Relaxed structures from a DFT study of CH3F adsorbed on α-cristobalite SiO2(101) with 2.4 OSiMe3 and 2.4 OH per nm²

They can include metastable forms and reference structures, such as a clean host or a free molecule. Learned potentials proposed many of the starting structures, and made any amorphous part.

A slab (C13FH51O64Si36), relaxed in r2SCAN+rVV10 with the first 40 atoms held:
165
Lattice="12.8567 0 0 -2.0524 12.6918 0 0 0 29" pbc="T T F"
H 7.08 2.814 5
H 3.353 5.987 5
H -0.375 9.16 5
H 8.755 12.333 5
H 1.73 0.184 5.474
H 10.859 3.357 5.474
H 7.132 6.53 5.474
H 3.405 9.703 5.474
O 5.86 1.102 6.332
O 2.133 4.275 6.332
O 11.262 7.448 6.332
O 7.535 10.621 6.332
Si 6.589 2.542 6.355
Si 2.862 5.715 6.355
Si -0.866 8.888 6.355
Si 8.264 12.061 6.355
Si 2.254 0.294 6.843
O 9.267 0.518 6.773
Si 11.383 3.467 6.843
O 5.539 3.691 6.773
Si 7.656 6.64 6.843
O 1.812 6.864 6.773
Si 3.929 9.813 6.843
O 10.941 10.037 6.773
O 0 2.816 6.898
O 9.129 5.989 6.898
O 5.402 9.162 6.898
O 1.675 12.335 6.898
Si 5.232 0.017 7.345
O 2.383 1.84 7.29
Si 1.505 3.19 7.345
O 11.512 5.013 7.29
Si 10.634 6.363 7.345
O 7.785 8.186 7.29
Si 6.907 9.536 7.345
O 4.058 11.358 7.29
O 7.806 2.577 7.414
O 4.078 5.75 7.414
O 0.351 8.923 7.414
O 9.48 12.096 7.414
Si 9.103 1.722 7.833
Si 5.377 4.892 7.846
Si 1.648 8.067 7.837
O 10.41 2.671 7.866
O 6.681 5.846 7.865
O 2.956 9.016 7.866
Si 10.779 11.235 7.853
O -0.775 12.192 7.866
O 5.271 0.624 8.841
O 1.526 3.803 8.85
O 10.675 7.007 8.827
O 6.94 10.156 8.844
O 8.877 1.123 9.308
O 5.187 4.296 9.333
O 1.428 7.463 9.313
O 10.602 10.638 9.346
O 9.617 5.073 10.213
O 5.855 8.243 10.246
Si 4.838 0.206 10.341
O 0.507 1.895 10.312
Si 10.254 6.557 10.317
Si 6.501 9.721 10.337
O 2.115 11.43 10.291
Si 1.137 3.383 10.363
O 11.105 0.583 10.625
Si 9.607 1.165 10.741
O 7.386 3.768 10.725
O 3.638 6.901 10.657
Si 5.878 4.337 10.794
Si 2.149 7.514 10.754
O -0.106 10.103 10.829
Si -1.615 10.674 10.832
O 3.752 1.262 10.889
O 9.141 7.566 10.908
O 5.402 10.742 10.938
O 0.029 4.388 10.983
O 6.129 0.262 11.309
Si 12.55 0.892 11.287
O 9.701 2.675 11.319
O 2.425 3.458 11.331
Si 8.885 4.067 11.251
O 11.539 6.608 11.286
Si 5.103 7.226 11.256
O 2.249 9.026 11.315
O 7.764 9.752 11.34
Si 1.405 10.41 11.335
O 5.948 5.854 11.365
O -1.567 12.184 11.418
O 8.746 0.247 11.738
O 5.013 3.423 11.794
O 1.283 6.611 11.762
O 10.341 9.756 11.812
Si 5.325 12.082 11.846
Si 3.655 2.546 11.864
Si -0.078 5.746 11.861
Si 8.996 8.858 11.877
O 12.408 1.503 12.785
O 8.926 4.672 12.755
O 5.034 7.83 12.762
O 1.481 10.957 12.85
H 12.051 2.392 12.877
H 8.457 5.494 12.923
H 4.614 8.687 12.887
H 0.834 11.581 13.205
O 3.422 2.06 13.372
O -0.304 5.414 13.419
O 8.737 8.362 13.378
O 5.152 11.711 13.4
H 0.008 8.517 13.478
H 7.693 2.154 13.63
H 11.171 8.207 13.875
H 6.007 1.763 13.976
H -1.729 10.838 14.112
H 3.906 5.015 14.197
H 9.902 0.371 14.263
H 6.856 6.039 14.336
C -0.666 8.14 14.253
H 6.357 9.854 14.305
F -0.396 12.358 14.31
C 7.023 1.709 14.371
H 0.953 3.653 14.417
H 2.256 6.833 14.529
H 10.453 12.445 14.538
H 5.271 4.036 14.729
Si -0.169 6.417 14.748
C -1.593 11.739 14.709
Si 5.47 12.646 14.748
Si 3.211 2.717 14.883
C 4.228 4.281 14.94
Si 8.063 8.126 14.873
H 8.44 5.631 15.037
H 0.882 2.013 15.063
C 7.607 6.333 15.077
H -0.574 8.816 15.108
C 6.52 9.137 15.109
C 7.303 12.636 15.108
C 1.391 2.975 15.151
H 5.641 8.493 15.159
H 7.075 2.335 15.266
C 1.591 6.525 15.34
H 7.697 11.636 15.299
H 10.553 5.631 15.722
H 1.966 5.591 15.752
H -1.497 11.491 15.767
H 3.421 11.83 15.829
H 4.188 4.764 15.92
H 3.393 0.526 16.003
H 9.569 0.562 15.985
C 11.593 5.662 16.049
H 6.586 9.693 16.046
H 9.57 9.706 16.031
H 1.196 3.376 16.149
H 7.13 6.216 16.055
H 1.655 7.287 16.122
H 10.221 8.068 16.138
C 4.469 11.903 16.126
H 4.903 1.43 16.174
C 3.818 1.518 16.166
H 11.908 4.635 16.245
C 9.304 8.653 16.159
H 4.814 10.897 16.365
H 11.638 6.214 16.991
H 4.52 12.504 17.037
H 3.504 1.857 17.157
H 8.859 8.548 17.152

A slab (C13FH51O64Si36), relaxed in r2SCAN+rVV10 with the first 40 atoms held:
165
Lattice="12.8567 0 0 -2.0524 12.6918 0 0 0 29" pbc="T T F"
H 7.08 2.814 5
H 3.353 5.987 5
H -0.375 9.16 5
H 8.755 12.333 5
H 1.73 0.184 5.474
H 10.859 3.357 5.474
H 7.132 6.53 5.474
H 3.405 9.703 5.474
O 5.86 1.102 6.332
O 2.133 4.275 6.332
O 11.262 7.448 6.332
O 7.535 10.621 6.332
Si 6.589 2.542 6.355
Si 2.862 5.715 6.355
Si -0.866 8.888 6.355
Si 8.264 12.061 6.355
Si 2.254 0.294 6.843
O 9.267 0.518 6.773
Si 11.383 3.467 6.843
O 5.539 3.691 6.773
Si 7.656 6.64 6.843
O 1.812 6.864 6.773
Si 3.929 9.813 6.843
O 10.941 10.037 6.773
O 0 2.816 6.898
O 9.129 5.989 6.898
O 5.402 9.162 6.898
O 1.675 12.335 6.898
Si 5.232 0.017 7.345
O 2.383 1.84 7.29
Si 1.505 3.19 7.345
O 11.512 5.013 7.29
Si 10.634 6.363 7.345
O 7.785 8.186 7.29
Si 6.907 9.536 7.345
O 4.058 11.358 7.29
O 7.806 2.577 7.414
O 4.078 5.75 7.414
O 0.351 8.923 7.414
O 9.48 12.096 7.414
Si 9.103 1.724 7.832
Si 5.376 4.89 7.845
Si 1.65 8.067 7.844
O 10.411 2.671 7.866
O 6.681 5.843 7.866
O 2.956 9.017 7.866
Si 10.777 11.236 7.853
O -0.773 12.188 7.866
O 5.272 0.638 8.833
O 1.55 3.808 8.842
O 10.68 6.992 8.835
O 6.924 10.153 8.847
O 8.867 1.135 9.308
O 5.172 4.283 9.327
O 1.452 7.48 9.334
O 10.57 10.647 9.343
O 9.54 5.094 10.209
O 5.83 8.254 10.248
Si 4.813 0.21 10.317
O 0.459 1.901 10.257
Si 1.103 3.381 10.334
Si 10.214 6.562 10.319
Si 6.472 9.736 10.346
O 2.089 11.432 10.251
O 11.072 0.585 10.646
Si 9.582 1.186 10.748
O 7.34 3.744 10.767
Si 5.837 4.33 10.799
O 3.6 6.933 10.795
Si 2.106 7.538 10.809
O -0.141 10.114 10.793
Si -1.647 10.691 10.829
O 3.706 1.254 10.856
O -0.005 4.413 10.896
O 9.117 7.604 10.878
O 5.383 10.777 10.932
O 6.076 0.269 11.314
Si 12.53 0.907 11.267
O 9.685 2.701 11.32
O 2.357 3.436 11.35
Si 8.843 4.079 11.262
O 11.471 6.58 11.33
Si 5.104 7.254 11.293
Si 1.356 10.445 11.308
O 5.913 5.849 11.351
O 2.161 9.047 11.388
O 7.734 9.772 11.351
O -1.571 12.208 11.396
O 8.697 0.288 11.738
Si 3.6 2.527 11.846
O 4.944 3.425 11.791
O 1.211 6.625 11.789
O 10.315 9.781 11.816
Si 5.288 12.106 11.849
Si -0.124 5.715 11.851
Si 8.973 8.878 11.872
O 5.178 8.002 12.717
O 12.437 1.54 12.756
O 8.895 4.698 12.763
O 1.382 11.084 12.804
H 12.059 2.419 12.855
H 8.396 5.503 12.931
H 1.062 11.985 12.917
O 3.363 1.976 13.34
H 7.516 2.276 13.409
O -0.321 5.244 13.375
O 8.733 8.351 13.366
O 5.113 11.811 13.422
H 4.682 7.733 13.502
H -0.119 8.224 13.655
H 11.009 8.008 13.899
H 5.911 1.835 13.983
H 6.622 6.222 13.968
H 3.418 4.968 14.099
H 2.112 8.868 14.17
H 6.139 9.72 14.187
H 3.616 9.84 14.216
H 7.917 12.132 14.249
C 6.968 1.851 14.253
H 9.847 1.184 14.396
C -0.873 7.864 14.362
H 0.739 3.337 14.51
H 4.942 4.227 14.602
Si 7.614 0.15 14.662
C 9.479 0.241 14.806
C 3.881 4.318 14.848
Si -0.51 6.09 14.802
Si 7.965 8.146 14.821
C 2.985 9.137 14.758
Si 3.092 2.629 14.851
C 7.192 6.446 14.873
H 0.851 1.644 14.982
H 7.917 5.646 15.038
F 3.734 7.955 14.987
H 7.099 2.537 15.095
H 10.082 5.154 15.143
C 6.689 9.458 15.089
C 1.263 2.639 15.164
H 1.899 6.486 15.244
H -0.821 8.507 15.243
H 7.163 10.359 15.48
C 11.015 5.16 15.709
H 6.482 6.408 15.704
H 2.698 9.532 15.731
H 9.81 0.178 15.846
H 11.338 4.12 15.812
H 3.797 4.821 15.814
C 1.051 6.1 15.81
H 5.967 9.111 15.834
H 3.564 0.48 15.968
C 3.873 1.518 16.12
H 4.96 1.554 16.106
H 9.703 9.29 16.149
H 3.708 12.008 16.069
H 1.049 2.909 16.201
H 1.322 5.12 16.198
H 9.959 7.543 16.215
C 9.2 8.322 16.203
C 4.776 12.177 16.214
H 5.23 11.235 16.521
H 10.821 5.546 16.711
H 0.903 6.766 16.666
H 6.942 0.197 17.036
H 3.54 1.812 17.119
H 8.663 8.282 17.155

A slab (C13FH51O64Si36), relaxed in r2SCAN+rVV10 with the first 40 atoms held:
165
Lattice="12.8567 0 0 -2.0524 12.6918 0 0 0 29" pbc="T T F"
H 7.08 2.814 5
H 3.353 5.987 5
H -0.375 9.16 5
H 8.755 12.333 5
H 1.73 0.184 5.474
H 10.859 3.357 5.474
H 7.132 6.53 5.474
H 3.405 9.703 5.474
O 5.86 1.102 6.332
O 2.133 4.275 6.332
O 11.262 7.448 6.332
O 7.535 10.621 6.332
Si 6.589 2.542 6.355
Si 2.862 5.715 6.355
Si -0.866 8.888 6.355
Si 8.264 12.061 6.355
Si 2.254 0.294 6.843
O 9.267 0.518 6.773
Si 11.383 3.467 6.843
O 5.539 3.691 6.773
Si 7.656 6.64 6.843
O 1.812 6.864 6.773
Si 3.929 9.813 6.843
O 10.941 10.037 6.773
O 0 2.816 6.898
O 9.129 5.989 6.898
O 5.402 9.162 6.898
O 1.675 12.335 6.898
Si 5.232 0.017 7.345
O 2.383 1.84 7.29
Si 1.505 3.19 7.345
O 11.512 5.013 7.29
Si 10.634 6.363 7.345
O 7.785 8.186 7.29
Si 6.907 9.536 7.345
O 4.058 11.358 7.29
O 7.806 2.577 7.414
O 4.078 5.75 7.414
O 0.351 8.923 7.414
O 9.48 12.096 7.414
Si 9.103 1.722 7.834
Si 5.376 4.891 7.848
Si 1.649 8.069 7.838
O 10.41 2.67 7.867
O 6.681 5.845 7.866
O 2.957 9.016 7.865
Si 10.778 11.235 7.853
O -0.774 12.191 7.865
O 5.285 0.636 8.836
O 1.52 3.805 8.85
O 10.673 7 8.829
O 6.939 10.148 8.847
O 8.873 1.119 9.306
O 5.181 4.293 9.334
O 1.428 7.484 9.321
O 10.593 10.64 9.345
O 9.587 5.084 10.226
O 2.116 11.411 10.23
Si 4.836 0.19 10.319
O 0.466 1.899 10.287
Si 10.242 6.562 10.32
O 5.876 8.23 10.271
Si 6.508 9.716 10.344
Si 1.112 3.379 10.356
O 11.082 0.567 10.649
Si 9.589 1.165 10.747
O 7.366 3.76 10.745
O 3.632 6.934 10.665
Si 5.855 4.322 10.804
Si 2.136 7.525 10.768
O -0.109 10.107 10.808
Si -1.617 10.68 10.829
O 3.726 1.22 10.874
O 9.141 7.591 10.898
O 5.398 10.735 10.931
O 0.014 4.387 10.986
O 6.098 0.233 11.321
Si 12.536 0.891 11.28
O 9.691 2.678 11.313
O 2.4 3.425 11.329
Si 8.868 4.068 11.263
O 11.527 6.605 11.29
Si 5.099 7.226 11.277
O 7.768 9.771 11.348
Si 1.399 10.427 11.303
O 5.909 5.833 11.388
O 2.213 9.03 11.363
O -1.556 12.197 11.399
O 8.712 0.259 11.741
Si 3.627 2.508 11.848
O 4.984 3.386 11.785
O 1.277 6.599 11.757
O 10.342 9.774 11.817
Si -0.09 5.744 11.868
Si 9 8.872 11.883
Si 5.31 12.067 11.85
O 12.432 1.494 12.784
O 8.916 4.657 12.771
O 5.034 7.824 12.784
O 1.466 11.057 12.796
H 12.053 2.371 12.902
H 4.639 8.692 12.917
H 1.187 11.967 12.935
H 8.449 5.475 12.962
O 3.379 1.976 13.345
O -0.307 5.419 13.427
O 8.74 8.362 13.375
H 0.032 8.511 13.437
O 5.141 11.683 13.401
H 7.685 2.13 13.665
H 11.2 8.222 13.861
H 5.997 1.72 13.968
H -1.477 10.915 14.027
H 3.898 4.93 14.184
C -0.634 8.158 14.23
H -0.735 12.533 14.225
H 9.898 0.325 14.26
H 6.381 9.849 14.344
C 7.004 1.67 14.386
H 0.951 3.645 14.394
H 6.909 6.039 14.418
H 2.287 6.814 14.487
H 5.264 3.943 14.705
Si -0.144 6.44 14.746
C -1.365 11.774 14.689
Si 5.464 12.609 14.758
Si 3.18 2.645 14.865
C 4.222 4.19 14.92
Si 8.113 8.143 14.896
H 10.519 12.206 14.928
H 0.811 2.026 15.08
C 1.37 2.962 15.133
H 8.521 5.65 15.065
C 7.683 6.345 15.13
H -0.529 8.856 15.065
C 6.549 9.121 15.137
C 7.296 12.612 15.114
H 5.681 8.462 15.17
H 7.028 2.288 15.288
C 1.626 6.529 15.309
H 7.696 11.623 15.336
H 1.992 5.596 15.732
H 10.59 5.677 15.766
H 3.426 11.745 15.84
H 4.186 4.668 15.902
F -0.759 11.347 15.872
H 3.259 0.44 15.996
H 9.556 0.565 15.973
H 9.655 9.756 15.975
H 4.825 1.256 16.101
C 3.748 1.409 16.126
H 1.207 3.391 16.125
C 11.636 5.708 16.073
H 7.244 6.23 16.126
H 1.711 7.302 16.078
H 10.282 8.12 16.14
C 9.37 8.714 16.142
H 6.602 9.661 16.084
C 4.471 11.854 16.136
H 11.949 4.682 16.282
H 4.844 10.863 16.392
H 11.701 6.275 17.004
H 4.502 12.468 17.038
H 3.488 1.767 17.126
H 8.933 8.652 17.143

A slab (C13FH51O64Si36), relaxed in r2SCAN+rVV10 with the first 40 atoms held:
165
Lattice="12.8567 0 0 -2.0524 12.6918 0 0 0 29" pbc="T T F"
H 7.08 2.814 5
H 3.353 5.987 5
H -0.375 9.16 5
H 8.755 12.333 5
H 1.73 0.184 5.474
H 10.859 3.357 5.474
H 7.132 6.53 5.474
H 3.405 9.703 5.474
O 5.86 1.102 6.332
O 2.133 4.275 6.332
O 11.262 7.448 6.332
O 7.535 10.621 6.332
Si 6.589 2.542 6.355
Si 2.862 5.715 6.355
Si -0.866 8.888 6.355
Si 8.264 12.061 6.355
Si 2.254 0.294 6.843
O 9.267 0.518 6.773
Si 11.383 3.467 6.843
O 5.539 3.691 6.773
Si 7.656 6.64 6.843
O 1.812 6.864 6.773
Si 3.929 9.813 6.843
O 10.941 10.037 6.773
O 0 2.816 6.898
O 9.129 5.989 6.898
O 5.402 9.162 6.898
O 1.675 12.335 6.898
Si 5.232 0.017 7.345
O 2.383 1.84 7.29
Si 1.505 3.19 7.345
O 11.512 5.013 7.29
Si 10.634 6.363 7.345
O 7.785 8.186 7.29
Si 6.907 9.536 7.345
O 4.058 11.358 7.29
O 7.806 2.577 7.414
O 4.078 5.75 7.414
O 0.351 8.923 7.414
O 9.48 12.096 7.414
Si 9.103 1.722 7.834
Si 5.376 4.891 7.848
Si 1.649 8.069 7.839
O 10.411 2.67 7.867
O 6.681 5.844 7.866
O 2.957 9.016 7.865
Si 10.778 11.235 7.853
O -0.774 12.191 7.865
O 5.285 0.636 8.835
O 1.52 3.805 8.85
O 10.675 7 8.829
O 6.938 10.148 8.848
O 8.876 1.121 9.308
O 5.18 4.293 9.335
O 1.43 7.484 9.322
O 10.592 10.639 9.344
O 9.602 5.072 10.223
O 2.127 11.404 10.229
Si 4.843 0.184 10.319
O 0.48 1.891 10.29
Si 10.25 6.553 10.32
O 5.886 8.222 10.269
Si 6.514 9.709 10.344
Si 1.12 3.373 10.357
O 11.09 0.573 10.646
Si 9.593 1.161 10.748
O 7.372 3.762 10.736
O 3.638 6.936 10.666
Si 5.859 4.319 10.802
Si 2.14 7.523 10.769
O -0.104 10.107 10.798
Si -1.614 10.674 10.826
O 3.732 1.209 10.882
O 9.145 7.574 10.903
O 5.403 10.721 10.941
O 0.021 4.376 10.993
O 6.11 0.228 11.315
Si 12.543 0.887 11.281
O 9.688 2.672 11.324
O 2.413 3.423 11.322
Si 8.872 4.065 11.261
O 11.537 6.598 11.287
Si 5.105 7.224 11.278
O 7.779 9.762 11.343
Si 1.402 10.425 11.302
O 5.91 5.828 11.393
O 2.211 9.026 11.369
O -1.557 12.188 11.403
O 8.724 0.244 11.738
Si 3.635 2.503 11.848
O 4.995 3.376 11.782
O 1.285 6.59 11.756
O 10.352 9.757 11.811
Si -0.083 5.738 11.869
Si 9.007 8.86 11.881
Si 5.318 12.06 11.851
O 12.441 1.49 12.785
O 8.914 4.663 12.766
O 5.044 7.825 12.783
O 1.459 11.06 12.793
H 12.072 2.371 12.901
H 8.451 5.486 12.947
H 4.657 8.696 12.916
H 1.197 11.978 12.921
O 3.381 1.977 13.346
O -0.302 5.417 13.428
O 8.745 8.352 13.374
H 0.029 8.51 13.438
O 5.146 11.685 13.404
H 7.681 2.132 13.655
H 11.198 8.215 13.863
H 5.995 1.719 13.972
H -1.474 10.902 14.013
H 3.907 4.931 14.188
C -0.635 8.155 14.231
H -0.754 12.529 14.218
H 9.902 0.341 14.256
H 6.399 9.856 14.34
C 7.005 1.674 14.383
H 0.956 3.647 14.397
H 6.904 6.043 14.417
H 2.29 6.816 14.478
H 5.27 3.941 14.705
Si -0.139 6.439 14.747
C -1.378 11.761 14.677
Si 5.47 12.615 14.758
Si 3.185 2.645 14.866
C 4.229 4.189 14.922
Si 8.119 8.139 14.895
H 10.498 12.181 14.909
H 0.817 2.028 15.084
C 1.376 2.964 15.136
H 8.514 5.647 15.061
C 7.68 6.345 15.128
H -0.532 8.852 15.067
C 6.562 9.129 15.136
C 7.303 12.622 15.109
H 5.689 8.476 15.172
H 7.035 2.295 15.283
C 1.633 6.534 15.304
H 7.705 11.632 15.326
H 2.003 5.603 15.73
H 10.599 5.666 15.769
H 3.436 11.751 15.845
H 4.196 4.664 15.906
F -0.776 11.341 15.863
H 3.266 0.433 15.978
H 9.564 0.57 15.972
H 9.688 9.734 15.963
H 4.827 1.257 16.106
C 3.748 1.404 16.123
H 1.214 3.393 16.128
C 11.646 5.7 16.074
H 7.241 6.229 16.124
H 1.719 7.311 16.07
H 10.281 8.087 16.144
C 9.382 8.7 16.14
H 6.619 9.673 16.08
C 4.481 11.861 16.139
H 11.962 4.674 16.278
H 4.855 10.87 16.394
H 11.71 6.263 17.008
H 4.515 12.476 17.041
H 3.477 1.751 17.124
H 8.943 8.654 17.141

A slab (C12H48O64Si36), relaxed in r2SCAN+rVV10 with the first 40 atoms held:
160
Lattice="12.8567 0 0 -2.0524 12.6918 0 0 0 29" pbc="T T F"
H 7.08 2.814 5
H 3.353 5.987 5
H -0.375 9.16 5
H 8.755 12.333 5
H 1.73 0.184 5.474
H 10.859 3.357 5.474
H 7.132 6.53 5.474
H 3.405 9.703 5.474
O 5.86 1.102 6.332
O 2.133 4.275 6.332
O 11.262 7.448 6.332
O 7.535 10.621 6.332
Si 6.589 2.542 6.355
Si 2.862 5.715 6.355
Si -0.866 8.888 6.355
Si 8.264 12.061 6.355
Si 2.254 0.294 6.843
O 9.267 0.518 6.773
Si 11.383 3.467 6.843
O 5.539 3.691 6.773
Si 7.656 6.64 6.843
O 1.812 6.864 6.773
Si 3.929 9.813 6.843
O 10.941 10.037 6.773
O 0 2.816 6.898
O 9.129 5.989 6.898
O 5.402 9.162 6.898
O 1.675 12.335 6.898
Si 5.232 0.017 7.345
O 2.383 1.84 7.29
Si 1.505 3.19 7.345
O 11.512 5.013 7.29
Si 10.634 6.363 7.345
O 7.785 8.186 7.29
Si 6.907 9.536 7.345
O 4.058 11.358 7.29
O 7.806 2.577 7.414
O 4.078 5.75 7.414
O 0.351 8.923 7.414
O 9.48 12.096 7.414
Si 9.104 1.723 7.834
Si 5.377 4.891 7.847
Si 1.649 8.068 7.84
O 10.411 2.671 7.866
O 6.681 5.845 7.866
O 2.957 9.015 7.865
Si 10.778 11.235 7.854
O -0.774 12.19 7.865
O 5.279 0.634 8.836
O 1.525 3.802 8.849
O 10.678 7.001 8.828
O 6.93 10.151 8.847
O 8.88 1.123 9.308
O 5.182 4.295 9.334
O 1.431 7.486 9.325
O 10.587 10.639 9.344
O 9.608 5.068 10.213
O 2.122 11.406 10.24
Si 4.84 0.186 10.322
O 0.491 1.885 10.297
Si 10.249 6.55 10.316
O 5.873 8.227 10.264
Si 6.507 9.712 10.344
Si 1.125 3.37 10.356
O 11.097 0.576 10.644
Si 9.601 1.162 10.747
O 7.375 3.767 10.736
O 3.631 6.935 10.677
Si 5.863 4.324 10.8
Si 2.135 7.526 10.776
O -0.11 10.097 10.787
Si -1.62 10.667 10.828
O 3.733 1.216 10.884
O 9.138 7.565 10.898
O 0.023 4.379 10.978
O 5.4 10.722 10.955
O 6.113 0.235 11.309
Si 12.55 0.882 11.288
O 9.69 2.672 11.327
O 2.415 3.43 11.325
Si 8.877 4.066 11.257
O 11.532 6.595 11.29
Si 5.102 7.226 11.277
O 7.774 9.757 11.338
Si 1.389 10.423 11.304
O 5.912 5.834 11.389
O 2.208 9.029 11.376
O -1.553 12.18 11.404
O 8.73 0.243 11.733
Si 3.639 2.511 11.848
O 4.999 3.383 11.782
O 1.277 6.595 11.764
O 10.348 9.745 11.809
Si -0.085 5.731 11.863
Si 9.001 8.852 11.875
Si 5.318 12.07 11.852
O 12.445 1.487 12.789
O 8.923 4.677 12.758
O 5.049 7.83 12.783
O 1.425 11.059 12.796
H 12.07 2.366 12.901
H 8.458 5.501 12.928
H 4.662 8.702 12.91
H 1.078 11.948 12.923
O 3.393 1.995 13.35
O -0.307 5.384 13.416
O 8.729 8.338 13.366
O 5.143 11.72 13.411
H -0.002 8.464 13.486
H 7.664 2.171 13.602
H 11.153 8.176 13.851
H 5.984 1.764 13.954
H 3.814 4.973 14.148
H 9.909 0.419 14.24
C 7.001 1.726 14.348
H 6.791 6.08 14.302
C -0.694 8.102 14.252
H 6.403 9.896 14.289
H 0.906 3.585 14.41
H 2.213 6.795 14.637
H 5.211 4.034 14.673
Si 5.478 12.674 14.744
Si -0.22 6.376 14.76
Si 3.175 2.673 14.858
C 4.163 4.253 14.893
Si 8.057 8.124 14.866
H 0.846 1.939 15.039
H 8.345 5.616 15.034
C 9.362 0.005 15.09
C 1.354 2.901 15.132
C 7.535 6.346 15.059
H -0.617 8.79 15.097
C 6.551 9.188 15.104
H 7.046 2.363 15.236
H 5.65 8.576 15.177
H 7.722 11.711 15.305
C 1.518 6.468 15.415
H 10.477 5.552 15.643
H 1.877 5.523 15.817
H 4.12 4.743 15.868
H 3.46 11.817 15.868
H 3.372 0.482 15.987
H 9.566 0.646 15.953
C 11.505 5.588 16.008
H 7.037 6.241 16.028
H 9.658 9.632 15.99
H 6.648 9.759 16.028
H 4.883 1.387 16.128
C 3.798 1.478 16.136
H 1.161 3.29 16.136
H 10.194 7.959 16.149
C 9.319 8.605 16.147
C 4.507 11.939 16.15
H 11.825 4.559 16.188
H 1.554 7.21 16.218
H 4.892 10.955 16.419
H 11.511 6.115 16.964
H 4.546 12.571 17.04
H 3.498 1.815 17.131
H 8.861 8.554 17.139
